Relaxed structures: Fd-3m MgCu2(100) on Fm-3m Cu(100)

1 cell of MgCu2(100) on 4 of Cu(100), with [01-1] along [011]; the film is strained by +2.9% and +2.9% in the plane and −2.6% along its normal. The learned potential PET-MAD placed the film on the substrate, for up to three pairs of terminations. DFT then relaxed up to 6 Å on each side of the interface, with the rest of the substrate held and the rest of the film rigid, and the same atoms of each slab alone.

The interface (42 Cu and 7 Mg atoms), relaxed in r2SCAN+rVV10:
49
Lattice="5.0479 0 0 0 5.0479 0 0 0 35.84" pbc="T T F"
Cu 0 2.523 6.537
Cu 2.524 2.523 6.537
Cu 0 5.047 6.537
Cu 2.524 5.047 6.537
Cu 1.261 1.261 8.255
Cu 3.785 1.261 8.255
Cu 1.261 3.784 8.255
Cu 3.785 3.784 8.255
Cu 0.001 0.001 10.033
Cu 2.525 0.001 10.033
Cu 0.001 2.525 10.033
Cu 2.525 2.525 10.033
Cu 1.262 1.262 11.787
Cu 3.786 1.262 11.787
Cu 1.262 3.786 11.787
Cu 3.786 3.786 11.787
Cu 2.524 0.001 13.546
Cu 2.524 2.523 13.546
Cu 0 0.003 13.566
Cu 0 2.522 13.567
Cu 1.284 1.262 15.343
Cu 3.764 1.262 15.342
Cu 1.281 3.787 15.332
Cu 3.767 3.787 15.332
Cu 0 2.55 17.047
Cu 0 5.026 17.048
Cu 2.524 2.567 17.168
Cu 2.524 5 17.174
Cu 1.206 1.264 18.769
Cu 3.84 1.265 18.77
Mg 5.044 3.788 19.427
Cu 2.522 2.541 20.339
Cu 2.522 5.038 20.339
Mg 5.047 1.265 21.203
Cu 1.259 3.789 22.021
Cu 3.785 3.789 22.021
Mg 2.523 1.265 22.863
Cu 5.046 0.003 23.727
Cu 5.046 2.527 23.727
Mg 2.521 3.788 24.551
Cu 1.265 1.266 25.39
Cu 3.781 1.264 25.391
Mg 5.046 3.789 26.222
Cu 2.518 0.004 27.074
Cu 2.522 2.527 27.076
Mg 5.044 1.264 27.893
Cu 1.24 3.789 28.728
Cu 3.804 3.794 28.725
Mg 2.518 1.264 29.47

The strained slab of Fd-3m MgCu2(100) alone (14 Cu and 7 Mg atoms), relaxed in r2SCAN+rVV10:
21
Lattice="5.0479 0 0 0 5.0479 0 0 0 24" pbc="T T F"
Cu 1.195 1.27 6.68
Cu 3.845 1.27 6.68
Mg 5.044 3.793 7.25
Cu 2.52 2.548 8.196
Cu 2.52 5.039 8.196
Mg 5.044 1.269 9.037
Cu 1.256 3.794 9.868
Cu 3.783 3.794 9.868
Mg 2.52 1.269 10.718
Cu 5.044 0.008 11.566
Cu 5.044 2.532 11.566
Mg 2.519 3.793 12.39
Cu 1.263 1.271 13.229
Cu 3.779 1.269 13.23
Mg 5.044 3.793 14.061
Cu 2.516 0.009 14.913
Cu 2.52 2.532 14.915
Mg 5.041 1.269 15.733
Cu 1.238 3.794 16.567
Cu 3.802 3.799 16.564
Mg 2.515 1.269 17.309

The interface (42 Cu and 7 Mg atoms), relaxed in r2SCAN+rVV10:
49
Lattice="5.0479 0 0 0 5.0479 0 0 0 35.84" pbc="T T F"
Cu 0 2.523 6.669
Cu 2.524 2.523 6.669
Cu 0 5.047 6.669
Cu 2.524 5.047 6.669
Cu 1.261 1.261 8.387
Cu 3.785 1.261 8.387
Cu 1.261 3.784 8.387
Cu 3.785 3.784 8.387
Cu 0.001 0.001 10.165
Cu 2.525 0.001 10.165
Cu 0.001 2.525 10.165
Cu 2.525 2.525 10.165
Cu 1.262 1.262 11.919
Cu 3.786 1.262 11.919
Cu 1.262 3.786 11.919
Cu 3.786 3.786 11.919
Cu 2.529 0.008 13.666
Cu 5.043 0.004 13.697
Cu 2.529 2.516 13.666
Cu 5.043 2.52 13.696
Cu 1.31 3.786 15.414
Cu 3.743 3.786 15.443
Cu 1.29 1.263 15.461
Cu 3.751 1.262 15.5
Cu 0.026 2.589 17.102
Cu 0.027 4.984 17.099
Cu 2.485 0.005 17.371
Cu 2.484 2.519 17.372
Mg 4.378 1.26 18.973
Cu 0.997 3.789 19.16
Cu 3.512 3.785 19.241
Mg 1.946 1.267 20.134
Cu 4.748 2.583 21.09
Cu 4.75 4.991 21.092
Mg 2.225 3.79 21.803
Cu 0.939 1.265 22.738
Cu 3.45 1.264 22.701
Mg 4.737 3.788 23.574
Cu 2.211 0.003 24.416
Cu 2.211 2.527 24.416
Mg 4.735 1.264 25.234
Cu 0.952 3.789 26.09
Cu 3.472 3.788 26.089
Mg 2.212 1.262 26.89
Cu 4.735 2.535 27.752
Cu 4.734 5.041 27.753
Mg 2.215 3.788 28.65
Cu 1.018 1.264 29.282
Cu 3.406 1.266 29.284

The strained slab of Fd-3m MgCu2(100) alone (14 Cu and 7 Mg atoms), relaxed in r2SCAN+rVV10:
21
Lattice="5.0479 0 0 0 5.0479 0 0 0 24" pbc="T T F"
Mg 4.741 1.263 6.667
Cu 0.996 3.789 7.416
Cu 3.438 3.789 7.416
Mg 2.217 1.263 8.215
Cu 4.742 0.002 9.062
Cu 4.741 2.526 9.06
Mg 2.217 3.787 9.908
Cu 0.953 1.265 10.755
Cu 3.482 1.265 10.755
Mg 4.742 3.789 11.603
Cu 2.217 0.004 12.444
Cu 2.217 2.527 12.444
Mg 4.742 1.265 13.262
Cu 0.959 3.789 14.118
Cu 3.479 3.789 14.117
Mg 2.219 1.263 14.918
Cu 4.742 2.536 15.78
Cu 4.74 5.042 15.781
Mg 2.221 3.789 16.678
Cu 1.025 1.265 17.31
Cu 3.413 1.267 17.312
